Relaxed structures from a DFT study of the Σ43 (335)[1-10] symmetric tilt grain boundary in rock-salt TiN

They can include metastable forms and reference structures, such as a clean host or a free molecule. Learned potentials proposed many of the starting structures, and made any amorphous part.

One form of the boundary (38 N and 38 Ti atoms), relaxed in r2SCAN:
76
Lattice="2.9926 0 0 1.4963 9.8119 0 0 0 25.2921" pbc="T T T"
Ti 1.496 7.277 0.245
N 2.993 1.136 0.524
Ti 2.993 4.799 0.837
N 2.993 8.426 1.197
Ti 1.496 2.267 1.491
N 1.496 5.946 1.848
Ti 1.496 9.567 2.141
N 2.993 3.423 2.445
Ti 2.993 7.09 2.897
N 1.496 0.892 3.098
Ti 1.496 4.598 3.426
N 1.496 8.173 3.839
Ti 2.993 1.991 4.082
N 2.993 5.7 4.514
Ti 2.993 9.337 4.616
N 1.496 3.161 4.753
N 2.993 0.486 5.896
Ti 2.993 4.116 5.896
Ti 1.496 6.595 5.896
N 1.496 3.161 7.04
Ti 2.993 9.337 7.177
N 2.993 5.7 7.279
Ti 2.993 1.991 7.711
N 1.496 8.173 7.954
Ti 1.496 4.598 8.367
N 1.496 0.892 8.695
Ti 2.993 7.09 8.896
N 2.993 3.423 9.348
Ti 1.496 9.567 9.652
N 1.496 5.946 9.945
Ti 1.496 2.267 10.302
N 2.993 8.426 10.596
Ti 2.993 4.799 10.956
N 2.993 1.136 11.269
Ti 1.496 7.277 11.548
N 1.496 3.643 11.892
Ti 1.496 0 12.22
N 2.993 6.169 12.547
Ti 2.993 2.535 12.891
N 1.496 8.676 13.17
Ti 1.496 5.013 13.483
N 1.496 1.386 13.843
Ti 2.993 7.545 14.137
N 2.993 3.866 14.494
Ti 2.993 0.245 14.787
N 1.496 6.389 15.091
Ti 1.496 2.722 15.543
N 2.993 8.92 15.744
Ti 2.993 5.214 16.072
N 2.993 1.639 16.486
Ti 1.496 7.821 16.729
N 1.496 4.112 17.16
Ti 1.496 0.474 17.262
N 2.993 6.651 17.4
Ti 2.993 3.217 18.543
Ti 1.496 5.696 18.543
N 1.496 9.326 18.543
N 2.993 6.651 19.686
Ti 1.496 0.474 19.823
N 1.496 4.112 19.925
Ti 1.496 7.821 20.357
N 2.993 1.639 20.6
Ti 2.993 5.214 21.013
N 2.993 8.92 21.341
Ti 1.496 2.722 21.542
N 1.496 6.389 21.994
Ti 2.993 0.245 22.298
N 2.993 3.866 22.591
Ti 2.993 7.545 22.948
N 1.496 1.386 23.242
Ti 1.496 5.013 23.602
N 1.496 8.676 23.915
Ti 2.993 2.535 24.194
N 2.993 6.169 24.538
Ti 1.496 0 24.866
N 1.496 3.643 25.193

One form of the boundary (38 N and 38 Ti atoms), relaxed in r2SCAN:
76
Lattice="2.9926 0 0 1.4963 9.8119 0 0 0 26.0955" pbc="T T T"
N 0.748 0.436 0.214
Ti 0.748 4.103 0.524
N 3.741 7.738 0.827
Ti 2.244 1.572 1.2
N 2.244 5.24 1.46
Ti 2.244 8.877 1.803
N 0.748 2.723 2.147
Ti 3.741 6.343 2.45
N 2.244 0.238 2.772
Ti 2.244 3.884 3.054
N 2.244 7.481 3.395
Ti 0.748 1.347 3.86
N 3.741 5.001 4.096
Ti 3.741 8.671 4.285
N 2.244 2.513 4.735
Ti 2.244 6.181 5.092
N 2.244 9.709 5.247
Ti 0.748 3.662 5.58
N 3.741 7.309 5.927
N 2.244 4.657 6.714
Ti 2.244 8.514 6.71
Ti 2.244 2.773 7.903
Ti 3.741 5.218 8.153
N 3.741 8.758 8.164
N 0.748 1.628 8.691
Ti 2.244 7.799 9.288
N 2.244 4.137 9.355
Ti 2.244 0.507 9.606
N 3.741 6.585 9.984
Ti 0.748 2.982 10.351
N 2.244 9.164 10.687
Ti 2.244 5.475 10.913
N 2.244 1.846 11.294
Ti 3.741 7.991 11.695
N 0.748 4.352 11.943
Ti 0.748 0.678 12.251
N 2.244 6.847 12.609
Ti 2.244 3.213 12.917
N 3.741 9.376 13.261
Ti 3.741 5.709 13.572
N 0.748 2.074 13.875
Ti 2.244 8.24 14.248
N 2.244 4.572 14.508
Ti 2.244 0.935 14.85
N 3.741 7.089 15.195
Ti 0.748 3.469 15.498
N 2.244 9.574 15.819
Ti 2.244 5.928 16.102
N 2.244 2.331 16.443
Ti 3.741 8.465 16.908
N 0.748 4.811 17.143
Ti 0.748 1.141 17.333
N 2.244 7.299 17.783
Ti 2.244 3.631 18.139
N 2.244 0.103 18.295
Ti 3.741 6.15 18.627
N 0.748 2.503 18.975
Ti 2.244 1.298 19.757
N 2.244 5.155 19.762
Ti 2.244 7.039 20.951
N 0.748 1.054 21.212
Ti 0.748 4.594 21.201
N 3.741 8.184 21.739
Ti 2.244 2.013 22.336
N 2.244 5.675 22.403
Ti 2.244 9.305 22.654
N 0.748 3.227 23.031
Ti 3.741 6.83 23.398
N 2.244 0.648 23.735
Ti 2.244 4.337 23.961
N 2.244 7.966 24.342
Ti 0.748 1.821 24.742
N 3.741 5.459 24.991
Ti 3.741 9.134 25.299
N 2.244 2.965 25.657
Ti 2.244 6.599 25.965

One form of the boundary (38 N and 38 Ti atoms), relaxed in r2SCAN:
76
Lattice="2.9926 0 0 1.4963 9.8119 0 0 0 25.3844" pbc="T T T"
N 2.244 2.395 0.206
Ti 2.244 6.032 0.474
N 2.244 9.729 0.813
Ti 0.748 3.512 1.186
N 3.741 7.181 1.412
Ti 2.244 1.046 1.876
N 2.244 4.63 2.132
Ti 2.244 8.334 2.324
N 0.748 2.172 2.873
Ti 3.741 5.798 3.053
N 3.741 9.516 3.368
Ti 2.244 3.358 3.805
N 2.244 6.874 3.988
Ti 0.748 0.794 4.549
N 0.748 4.482 4.632
Ti 3.741 8.042 4.654
N 2.244 1.586 5.879
Ti 2.244 5.402 5.879
N 2.244 8.969 5.879
N 0.748 4.482 7.127
Ti 3.741 8.042 7.104
Ti 0.748 0.794 7.21
N 2.244 6.874 7.77
Ti 2.244 3.358 7.954
N 3.741 9.516 8.39
Ti 3.741 5.798 8.705
N 0.748 2.172 8.885
Ti 2.244 8.334 9.434
N 2.244 4.63 9.626
Ti 2.244 1.046 9.882
N 3.741 7.181 10.347
Ti 0.748 3.512 10.572
N 2.244 9.729 10.945
Ti 2.244 6.032 11.284
N 2.244 2.395 11.553
Ti 3.741 8.553 11.927
N 0.748 4.906 12.225
Ti 0.748 1.259 12.524
N 2.244 7.417 12.898
Ti 2.244 3.78 13.166
N 2.244 0.083 13.506
Ti 3.741 6.3 13.878
N 0.748 2.631 14.104
Ti 2.244 8.765 14.568
N 2.244 5.182 14.825
Ti 2.244 1.478 15.016
N 3.741 7.64 15.565
Ti 0.748 4.013 15.746
N 0.748 0.296 16.06
Ti 2.244 6.454 16.497
N 2.244 2.938 16.681
Ti 3.741 9.018 17.241
Ti 0.748 1.77 17.346
N 3.741 5.33 17.324
N 2.244 0.843 18.571
Ti 2.244 4.409 18.571
N 2.244 8.226 18.571
Ti 0.748 1.77 19.796
N 3.741 5.33 19.819
Ti 3.741 9.018 19.902
N 2.244 2.938 20.462
Ti 2.244 6.454 20.646
N 0.748 0.296 21.083
Ti 0.748 4.013 21.397
N 3.741 7.64 21.578
Ti 2.244 1.478 22.126
N 2.244 5.182 22.318
Ti 2.244 8.765 22.574
N 0.748 2.631 23.039
Ti 3.741 6.3 23.265
N 2.244 0.083 23.637
Ti 2.244 3.78 23.977
N 2.244 7.417 24.245
Ti 0.748 1.259 24.619
N 0.748 4.906 24.918
Ti 3.741 8.553 25.216

One form of the boundary (74 N and 74 Ti atoms), relaxed in r2SCAN:
148
Lattice="5.9852 0 0 -1.4963 9.8119 0 0 0 24.869" pbc="T T T"
N 2.25 1.236 0.332
N 5.24 1.24 0.339
Ti -0.743 4.874 0.646
Ti 2.246 4.884 0.673
N -0.74 8.51 0.98
N 2.243 8.526 0.956
Ti 0.747 2.35 1.343
Ti 3.748 2.365 1.316
N 0.753 6.007 1.631
N 3.744 6.011 1.625
Ti 3.755 9.649 1.909
Ti 0.746 9.691 1.935
N 2.248 3.485 2.304
N 5.24 3.505 2.288
Ti -0.745 7.101 2.619
Ti 2.249 7.221 2.555
N 0.766 1.016 2.922
N 3.733 1.017 2.902
Ti 0.769 4.628 3.276
Ti 3.725 4.63 3.276
N 0.733 8.287 3.526
N 3.762 8.286 3.531
Ti 5.241 2.068 3.924
Ti 2.246 2.241 4.067
N -0.747 5.797 4.232
N 2.247 5.785 4.155
Ti -0.745 9.452 4.396
Ti 2.241 9.474 4.471
N 0.703 3.206 4.894
N 3.794 3.205 4.897
Ti 0.851 6.726 5.206
Ti 3.641 6.719 5.216
N 2.246 0.79 5.514
N 5.24 0.756 5.489
Ti 5.247 4.351 5.629
N 2.246 8.038 5.762
Ti 0.738 1.734 6.82
Ti 3.754 1.789 6.843
N 0.681 5.539 6.914
N 3.799 5.539 6.918
Ti 0.786 9.083 6.89
Ti 3.696 9.085 6.883
N -0.749 8.073 7.729
Ti 2.24 4.576 7.812
N 2.235 8.111 7.995
Ti 5.233 4.453 8.129
N 2.24 0.826 8.213
N 5.234 0.822 8.216
Ti 0.717 6.937 8.591
Ti 3.766 6.956 8.599
N 0.763 3.311 8.795
N 3.719 3.301 8.787
Ti -0.755 9.509 9.266
Ti 2.24 9.549 9.288
N 2.241 5.777 9.511
N -0.751 5.838 9.597
Ti 2.235 2.234 9.72
Ti 5.24 2.185 9.783
N 0.736 8.359 10.248
N 3.746 8.351 10.237
Ti 0.756 4.689 10.536
Ti 3.723 4.686 10.516
N 0.748 1.08 10.82
N 3.734 1.085 10.84
Ti -0.753 7.185 11.188
Ti 2.242 7.202 11.19
N 2.242 3.547 11.458
N 5.231 3.552 11.464
Ti 0.729 9.749 11.825
Ti 3.747 9.721 11.809
N 0.752 6.062 12.141
N 3.73 6.071 12.149
Ti 0.736 2.424 12.419
Ti 3.746 2.416 12.426
N -0.751 8.572 12.774
N 2.239 8.576 12.766
Ti -0.753 4.938 13.08
Ti 2.243 4.928 13.107
N 2.246 1.286 13.39
N 5.228 1.302 13.415
Ti 0.741 7.447 13.751
Ti 3.742 7.462 13.777
N 0.745 3.801 14.059
N 3.736 3.805 14.065
Ti 0.734 0.163 14.343
Ti 3.743 0.121 14.369
N -0.751 6.307 14.723
N 2.241 6.327 14.738
Ti 2.24 2.591 14.99
Ti 5.234 2.711 15.053
N 0.756 8.795 15.337
N 3.723 8.796 15.356
Ti 0.764 5.182 15.711
Ti 3.72 5.184 15.711
N 0.727 1.526 15.966
N 3.756 1.525 15.96
Ti -0.752 7.744 16.359
Ti 2.243 7.571 16.501
N 2.242 4.027 16.589
N 5.236 4.015 16.667
Ti 5.234 0.36 16.83
Ti 2.248 0.337 16.906
N 0.695 6.606 17.331
N 3.786 6.606 17.328
Ti 3.638 3.086 17.641
Ti 0.848 3.093 17.65
N 2.243 9.022 17.949
N -0.751 9.056 17.923
Ti -0.758 5.461 18.064
N 2.243 1.773 18.196
Ti 0.793 0.727 19.318
Ti 3.703 0.729 19.324
N 3.807 4.273 19.349
Ti 0.735 8.023 19.278
Ti 3.751 8.078 19.254
N 0.69 4.273 19.352
N 5.237 1.739 20.163
Ti 2.249 5.236 20.246
N 2.254 1.701 20.429
Ti -0.744 5.359 20.564
N 2.249 8.986 20.648
N -0.745 8.989 20.651
Ti 0.723 2.855 21.034
Ti 3.772 2.875 21.026
N 0.77 6.511 21.221
N 3.726 6.5 21.229
Ti 2.249 0.263 21.722
Ti 5.243 0.303 21.7
N 2.248 4.035 21.945
N 5.24 3.973 22.031
Ti -0.751 7.627 22.218
Ti 2.254 7.578 22.154
N 0.743 1.461 22.671
N 3.753 1.453 22.683
Ti 0.766 5.126 22.951
Ti 3.733 5.123 22.97
N 0.755 8.727 23.275
N 3.741 8.732 23.255
Ti 2.247 2.61 23.625
Ti 5.242 2.627 23.622
N -0.742 6.259 23.899
N 2.247 6.265 23.893
Ti 0.742 0.091 24.243
Ti 3.76 0.063 24.259
N 0.758 3.741 24.583
N 3.737 3.75 24.575
Ti 0.742 7.395 24.861
Ti 3.753 7.388 24.854

One form of the boundary (38 N and 38 Ti atoms), relaxed in r2SCAN:
76
Lattice="2.9926 0 0 1.4963 9.8119 0 0 0 25.7828" pbc="T T T"
N 0.748 0.26 0.186
Ti 0.748 3.913 0.459
N 3.741 7.555 0.85
Ti 2.244 1.393 1.123
N 2.244 5.061 1.433
Ti 2.244 8.704 1.819
N 0.748 2.528 2.062
Ti 3.741 6.182 2.456
N 2.244 0 2.769
Ti 2.244 3.685 2.967
N 2.244 7.32 3.467
Ti 0.748 1.16 3.733
N 0.748 4.806 4.013
N 2.244 2.313 4.565
Ti 3.741 8.391 4.574
Ti 2.244 5.951 5.18
N 2.244 9.572 5.218
Ti 0.748 3.405 5.433
N 3.741 6.936 5.949
N 2.244 4.479 6.561
Ti 0.748 0.343 7.045
Ti 2.244 2.874 7.819
Ti 3.741 5.351 7.898
N 3.741 9.145 7.961
N 0.748 1.771 8.664
Ti 2.244 8.026 8.9
N 2.244 4.315 9.2
Ti 2.244 0.693 9.578
N 3.741 6.803 9.7
Ti 0.748 3.179 10.205
N 2.244 9.298 10.493
Ti 2.244 5.707 10.665
N 2.244 2.04 11.188
Ti 3.741 8.173 11.463
N 0.748 4.561 11.747
Ti 0.748 0.871 12.152
N 2.244 7.028 12.374
Ti 2.244 3.393 12.776
N 3.741 9.552 13.078
Ti 3.741 5.899 13.35
N 0.748 2.257 13.741
Ti 2.244 8.418 14.014
N 2.244 4.751 14.324
Ti 2.244 1.108 14.71
N 3.741 7.284 14.953
Ti 0.748 3.63 15.347
N 0.748 0 15.66
Ti 2.244 6.127 15.858
N 2.244 2.492 16.358
Ti 3.741 8.652 16.625
N 3.741 5.006 16.904
Ti 0.748 1.421 17.465
N 2.244 7.499 17.457
N 2.244 0.24 18.109
Ti 2.244 3.861 18.071
Ti 3.741 6.407 18.325
N 0.748 2.875 18.84
N 2.244 5.333 19.452
Ti 3.741 9.469 19.937
Ti 2.244 6.938 20.711
Ti 0.748 4.461 20.79
N 0.748 0.667 20.852
N 3.741 8.041 21.556
Ti 2.244 1.786 21.791
N 2.244 5.497 22.092
Ti 2.244 9.119 22.47
N 0.748 3.008 22.591
Ti 3.741 6.633 23.096
N 2.244 0.514 23.384
Ti 2.244 4.105 23.556
N 2.244 7.772 24.079
Ti 0.748 1.639 24.354
N 3.741 5.251 24.638
Ti 3.741 8.941 25.043
N 2.244 2.784 25.266
Ti 2.244 6.419 25.667

The cleaved cell (38 N and 38 Ti atoms), relaxed in r2SCAN:
76
Lattice="2.9926 0 0 1.4963 9.8119 0 0 0 38.2921" pbc="T T F"
N 2.996 0.536 6.336
N 1.5 3.245 6.937
Ti 2.996 9.465 7.137
Ti 2.996 2.138 7.403
N 1.5 8.161 8.049
Ti 1.5 4.456 8.383
N 1.5 0.912 8.658
Ti 2.996 7.128 8.98
N 2.996 3.43 9.314
Ti 1.5 9.571 9.697
N 1.5 5.934 9.951
Ti 1.5 2.262 10.265
N 2.996 8.419 10.587
Ti 2.996 4.815 10.942
N 2.996 1.148 11.256
Ti 1.5 7.294 11.535
N 1.5 3.645 11.88
Ti 2.996 9.809 12.215
N 2.996 6.163 12.551
Ti 2.996 2.527 12.862
N 1.5 8.682 13.172
Ti 1.5 4.998 13.501
N 1.5 1.385 13.835
Ti 2.996 7.553 14.15
N 2.996 3.862 14.483
Ti 2.996 0.247 14.79
N 1.5 6.389 15.089
Ti 1.5 2.736 15.535
N 2.996 8.923 15.743
Ti 2.996 5.226 16.062
N 2.996 1.645 16.484
Ti 1.5 7.83 16.735
N 1.5 4.113 17.148
Ti 1.5 0.476 17.259
N 2.996 6.648 17.403
Ti 2.996 3.202 18.511
Ti 1.5 5.679 18.541
N 1.5 9.319 18.529
N 2.996 6.615 19.692
Ti 1.5 0.433 19.826
N 1.5 4.067 19.913
Ti 1.5 7.755 20.401
N 2.996 1.585 20.62
Ti 2.996 5.16 21.008
N 2.996 8.887 21.347
Ti 1.5 2.683 21.551
N 1.5 6.351 21.998
Ti 2.996 0.198 22.325
N 2.996 3.824 22.595
Ti 2.996 7.507 22.961
N 1.5 1.345 23.256
Ti 1.5 4.978 23.586
N 1.5 8.639 23.93
Ti 2.996 2.503 24.194
N 2.996 6.12 24.552
Ti 2.996 9.78 24.881
N 1.5 3.591 25.195
Ti 1.5 7.255 25.523
N 2.996 1.098 25.845
Ti 2.996 4.728 26.13
N 2.996 8.414 26.498
Ti 1.5 2.208 26.841
N 1.5 5.912 27.106
Ti 1.5 9.552 27.486
N 2.996 3.36 27.765
Ti 2.996 7.07 28.16
N 1.5 0.874 28.479
Ti 1.5 4.522 28.64
N 1.5 8.188 29.15
Ti 2.996 2.138 29.436
N 2.996 5.627 29.557
Ti 2.996 9.335 29.932
N 1.5 3.217 30.426
Ti 1.5 6.76 30.873
Ti 2.996 4.422 31.127
N 2.996 6.168 31.956

The cleaved cell (38 N and 38 Ti atoms, net moment 1.8 μB), relaxed in r2SCAN:
76
Lattice="2.9926 0 0 1.4963 9.8119 0 0 0 38.2921" pbc="T T F"
Ti 1.5 6.839 6.917
N 1.5 3.116 7.258
Ti 2.996 9.355 7.533
N 2.996 5.757 7.699
Ti 2.996 2.184 7.958
N 1.5 8.23 8.364
Ti 1.5 4.553 8.557
N 1.5 0.879 9
Ti 2.996 7.108 9.354
N 2.996 3.413 9.622
Ti 1.5 9.561 9.976
N 1.5 5.919 10.294
Ti 1.5 2.253 10.598
N 2.996 8.447 10.978
Ti 2.996 4.769 11.273
N 2.996 1.135 11.587
Ti 1.5 7.287 11.923
N 1.5 3.633 12.205
Ti 1.5 0.002 12.571
N 2.996 6.148 12.874
Ti 2.996 2.539 13.203
N 1.5 8.668 13.514
Ti 1.5 4.994 13.817
N 1.5 1.381 14.176
Ti 2.996 7.539 14.483
N 2.996 3.851 14.826
Ti 2.996 0.226 15.116
N 1.5 6.372 15.423
Ti 1.5 2.708 15.867
N 2.996 8.909 16.084
Ti 2.996 5.194 16.41
N 2.996 1.623 16.815
Ti 1.5 7.799 17.057
N 1.5 4.09 17.492
Ti 1.5 0.461 17.594
N 2.996 6.632 17.732
Ti 2.996 3.191 18.871
Ti 1.5 5.676 18.878
N 1.5 9.316 18.873
N 2.996 6.63 20.016
Ti 1.5 0.45 20.156
N 1.5 4.093 20.26
Ti 1.5 7.791 20.706
N 2.996 1.618 20.936
Ti 2.996 5.201 21.346
N 2.996 8.906 21.675
Ti 1.5 2.714 21.875
N 1.5 6.369 22.333
Ti 2.996 0.221 22.638
N 2.996 3.847 22.928
Ti 2.996 7.536 23.275
N 1.5 1.373 23.569
Ti 1.5 4.993 23.919
N 1.5 8.657 24.252
Ti 2.996 2.507 24.543
N 2.996 6.147 24.874
Ti 1.5 -0.001 25.19
N 1.5 3.628 25.519
Ti 1.5 7.28 25.895
N 2.996 1.133 26.157
Ti 2.996 4.764 26.479
N 2.996 8.426 26.819
Ti 1.5 2.265 27.14
N 1.5 5.936 27.458
Ti 1.5 9.544 27.725
N 2.996 3.373 28.103
Ti 2.996 7.051 28.54
N 1.5 0.897 28.759
Ti 1.5 4.566 28.962
N 1.5 8.206 29.349
Ti 2.996 2.045 29.881
N 2.996 5.617 29.971
Ti 2.996 9.45 30.282
N 1.5 3.272 30.705
N 2.996 0.537 31.08
Ti 2.996 4.423 31.375
